Relaxed structures: P42/mnm MoO2(100) on P42/nmc ZrO2(001)

6 cells of MoO2(100) on 6 of ZrO2(001), with [001] along [120]; the film is strained by +1.4% and −4.1% in the plane and +1.4% along its normal. The learned potential PET-MAD placed the film on the substrate, for up to three pairs of terminations. DFT then relaxed up to 6 Å on each side of the interface, with the rest of the substrate held and the rest of the film rigid, and the same atoms of each slab alone.

The interface (30 Mo, 144 O and 42 Zr atoms), relaxed in r2SCAN+rVV10:
216
Lattice="3.5958 7.1917 0 -7.1917 7.1917 0 0 0 46.08" pbc="T T F"
O -1.817 3.604 7.024
O 1.779 3.604 7.024
O -5.412 7.199 7.024
O -1.817 7.199 7.024
O 1.779 7.199 7.024
O -1.817 10.795 7.024
Zr -1.815 5.4 7.972
Zr 1.781 5.4 7.972
Zr -5.41 8.995 7.972
Zr -1.815 8.995 7.972
Zr 1.781 8.995 7.972
Zr -1.815 12.591 7.972
O -0.016 1.808 8.909
O -3.612 5.404 8.909
O -0.016 5.404 8.909
O -3.612 9 8.909
O -0.016 9 8.909
O -3.612 12.596 8.909
O -1.815 3.605 9.641
O 1.781 3.605 9.641
O -5.41 7.201 9.641
O -1.814 7.201 9.641
O 1.781 7.201 9.641
O -1.814 10.796 9.641
Zr -0.019 3.597 10.611
Zr -3.615 7.193 10.611
Zr -0.019 7.193 10.611
Zr 3.577 7.193 10.611
Zr -3.615 10.789 10.611
Zr -0.019 10.789 10.611
O -0.006 1.799 11.617
O -3.602 5.395 11.617
O -0.006 5.395 11.617
O -3.602 8.991 11.617
O -0.006 8.991 11.617
O -3.602 12.587 11.617
O -1.799 3.596 12.221
O 1.796 3.596 12.221
O -5.395 7.192 12.221
O -1.799 7.192 12.221
O 1.796 7.192 12.221
O -1.799 10.788 12.221
Zr -1.798 1.798 13.231
Zr -5.394 5.394 13.231
Zr -1.798 5.394 13.231
Zr 1.798 5.394 13.231
Zr -5.394 8.99 13.231
Zr -1.798 8.99 13.231
O 0 1.798 14.272
O -3.596 5.394 14.272
O 0 5.394 14.272
O -3.596 8.99 14.272
O 0 8.99 14.272
O -3.596 12.585 14.272
O -1.798 3.596 14.79
O 1.798 3.596 14.79
O -5.394 7.192 14.79
O -1.798 7.192 14.79
O 1.798 7.192 14.79
O -1.798 10.787 14.79
Zr 0 0 15.831
Zr -3.596 3.596 15.831
Zr 0 3.596 15.831
Zr -3.596 7.192 15.831
Zr 0 7.192 15.831
Zr -3.596 10.787 15.831
O 0 1.798 16.873
O -3.596 5.394 16.873
O 0 5.394 16.873
O -3.596 8.99 16.873
O 0 8.99 16.873
O -3.596 12.585 16.873
O -1.798 3.596 17.391
O 1.798 3.596 17.391
O -5.394 7.192 17.391
O -1.798 7.192 17.391
O 1.798 7.192 17.391
O -1.798 10.787 17.391
Zr -1.798 1.798 18.432
Zr -5.394 5.394 18.432
Zr -1.798 5.394 18.432
Zr 1.798 5.394 18.432
Zr -5.394 8.99 18.432
Zr -1.798 8.99 18.432
O -0.031 2.146 19.369
O -3.649 5.676 19.409
O 0.027 5.396 19.472
O -3.579 8.992 19.5
O 0.018 8.972 19.516
O -3.567 12.56 19.549
O 1.9 7.232 19.9
O -1.927 3.753 19.979
O -1.778 7.234 20.009
O -5.534 7.363 19.98
O -1.731 10.794 19.962
O 1.83 3.673 20.105
Zr 0.091 7.164 20.902
Zr -0.081 3.601 21.002
Zr -3.676 7.221 20.981
Zr -3.51 10.741 20.999
Zr 0.006 10.546 21.156
Zr -3.584 14.107 21.164
O -0.125 1.681 21.941
O -3.725 5.286 22.013
O -0.35 5.518 22.054
O -3.934 9.114 22.134
O 0.101 8.764 22.15
O -3.47 12.357 22.256
O 1.817 6.875 22.393
O -1.869 3.498 22.535
O -5.398 7.058 22.557
O -2.246 7.326 22.58
O -1.729 10.497 22.575
O 1.275 3.684 22.757
Zr -2.036 5.441 23.394
Zr 1.849 8.755 23.489
Zr -5.702 8.975 23.462
Zr -1.697 12.366 23.565
Zr 1.212 5.479 23.773
Zr -2.267 8.927 23.871
O -0.082 0.854 24.422
O -3.481 4.832 24.7
O -0.529 5.091 24.736
O 0.759 7.41 24.701
O -4.056 8.874 24.828
O -2.83 11.207 25.001
O -1.635 2.826 25.071
O -1.961 7.197 25.092
O -0.722 9.55 25.115
O -5.528 6.483 25.184
O 1.112 2.734 25.415
O 2.301 5.212 25.387
Mo -2.884 3.278 26.233
Mo -0.367 7.885 26.235
Mo -5.778 8.137 26.237
Mo -4.396 10.568 26.212
Mo -1.509 5.71 26.414
Mo -3.197 12.805 26.397
O -4.272 8.835 27.35
O 1.114 8.766 27.339
O -1.257 4.008 27.387
O 0.052 6.285 27.384
O -5.44 6.49 27.549
O -2.995 11.228 27.515
O 0.219 1.573 27.606
O -3.957 4.087 27.649
O -1.503 8.718 27.624
O 1.59 3.971 27.675
O -2.725 6.417 27.7
O 2.744 6.388 27.722
Mo -0.011 3.274 28.716
Mo 2.356 8.081 28.737
Mo 1.24 5.621 28.775
Mo -4.232 5.693 28.823
Mo -3.033 8.104 28.769
Mo -1.817 10.344 28.798
O -1.552 2.574 29.841
O -0.348 4.954 29.851
O -4.535 7.373 29.909
O 0.844 7.355 29.856
O -3.354 9.767 29.901
O -2.126 12.122 29.903
O 1.139 2.554 30.149
O -0.07 0.163 30.164
O 2.339 4.944 30.19
O -3.049 4.975 30.161
O -1.855 7.374 30.169
O -0.632 9.746 30.157
Mo -2.712 3.264 31.254
Mo -1.514 5.661 31.254
Mo -5.709 8.059 31.254
Mo -0.315 8.059 31.254
Mo -4.51 10.456 31.254
Mo -3.312 12.853 31.254
O -1.174 3.964 32.352
O -5.369 6.362 32.352
O 0.025 6.362 32.352
O -4.17 8.759 32.352
O 1.224 8.759 32.352
O -2.971 11.156 32.352
O 0.34 1.581 32.696
O -3.855 3.978 32.696
O 1.539 3.978 32.696
O -2.656 6.375 32.696
O 2.738 6.375 32.696
O -1.457 8.773 32.696
Mo -0.026 3.283 33.713
Mo -4.221 5.68 33.713
Mo 1.173 5.68 33.713
Mo -3.022 8.077 33.713
Mo 2.372 8.077 33.713
Mo -1.823 10.474 33.713
O -1.563 2.579 34.873
O -0.364 4.976 34.873
O -4.559 7.373 34.873
O 0.834 7.373 34.873
O -3.361 9.771 34.873
O -2.162 12.168 34.873
O -0.142 0.199 35.303
O 1.057 2.597 35.303
O -3.138 4.994 35.303
O 2.255 4.994 35.303
O -1.94 7.391 35.303
O -0.741 9.788 35.303
Mo -2.704 3.255 36.17
Mo -1.505 5.652 36.17
Mo -5.7 8.049 36.17
Mo -0.306 8.049 36.17
Mo -4.501 10.446 36.17
Mo -3.303 12.844 36.17
O -1.94 4.376 37.517
O -6.136 6.773 37.517
O -0.742 6.773 37.517
O -4.937 9.17 37.517
O 0.457 9.17 37.517
O -3.738 11.568 37.517

The strained slab of P42/mnm MoO2(100) alone (30 Mo and 60 O atoms), relaxed in r2SCAN+rVV10:
90
Lattice="3.5958 7.1917 0 -7.1917 7.1917 0 0 0 25.6" pbc="T T F"
O 0.081 0.165 6.608
O 1.28 2.562 6.608
O -2.916 4.959 6.609
O 2.478 4.96 6.609
O -1.717 7.357 6.608
O -0.518 9.754 6.608
Mo -3.145 3.586 7.926
Mo -1.946 5.984 7.926
Mo -6.142 8.381 7.927
Mo -0.748 8.381 7.926
Mo -4.943 10.778 7.926
Mo -3.744 13.176 7.927
O -1.388 4.183 8.587
O -5.582 6.58 8.586
O -0.189 6.58 8.587
O -4.384 8.977 8.587
O 1.01 8.977 8.587
O -3.186 11.374 8.587
O -0.011 1.827 9.26
O -4.206 4.224 9.259
O 1.188 4.224 9.26
O -3.007 6.622 9.26
O 2.386 6.622 9.26
O -1.809 9.019 9.259
Mo -0.477 3.58 10.331
Mo -4.672 5.977 10.332
Mo 0.721 5.977 10.331
Mo -3.474 8.374 10.332
Mo 1.92 8.374 10.332
Mo -2.275 10.772 10.331
O -2.084 2.91 11.312
O -0.886 5.307 11.312
O -5.081 7.704 11.312
O 0.313 7.704 11.312
O -3.882 10.101 11.312
O -2.684 12.499 11.312
O 0.617 2.927 11.74
O -3.578 5.324 11.74
O 1.816 5.324 11.74
O -2.38 7.721 11.74
O 3.014 7.721 11.74
O -1.181 10.118 11.74
Mo -3.186 3.603 12.791
Mo -1.988 6 12.791
Mo -6.183 8.397 12.791
Mo -0.789 8.397 12.791
Mo -4.984 10.794 12.791
Mo -3.785 13.192 12.791
O -1.647 4.303 13.889
O -5.842 6.7 13.889
O -0.449 6.7 13.889
O -4.644 9.097 13.889
O 0.75 9.097 13.889
O -3.445 11.495 13.889
O -0.133 1.919 14.233
O 1.065 4.317 14.233
O -3.13 6.714 14.233
O 2.264 6.714 14.233
O -1.931 9.111 14.233
O -0.733 11.508 14.233
Mo -0.499 3.621 15.25
Mo -4.694 6.018 15.25
Mo 0.699 6.018 15.25
Mo -3.496 8.416 15.25
Mo 1.898 8.416 15.25
Mo -2.297 10.813 15.25
O -2.036 2.917 16.41
O -0.838 5.314 16.41
O -5.033 7.712 16.41
O 0.361 7.712 16.41
O -3.834 10.109 16.41
O -2.636 12.506 16.41
O 0.583 2.935 16.84
O -3.612 5.332 16.84
O 1.782 5.332 16.84
O -2.413 7.73 16.84
O 2.98 7.729 16.84
O -1.215 10.127 16.84
Mo -3.177 3.593 17.707
Mo -1.979 5.99 17.707
Mo -6.174 8.388 17.707
Mo -0.78 8.388 17.707
Mo -4.975 10.785 17.707
Mo -3.777 13.182 17.707
O -2.414 4.715 19.054
O -6.609 7.112 19.054
O -1.216 7.112 19.054
O -5.411 9.509 19.054
O -0.017 9.509 19.054
O -4.212 11.906 19.054
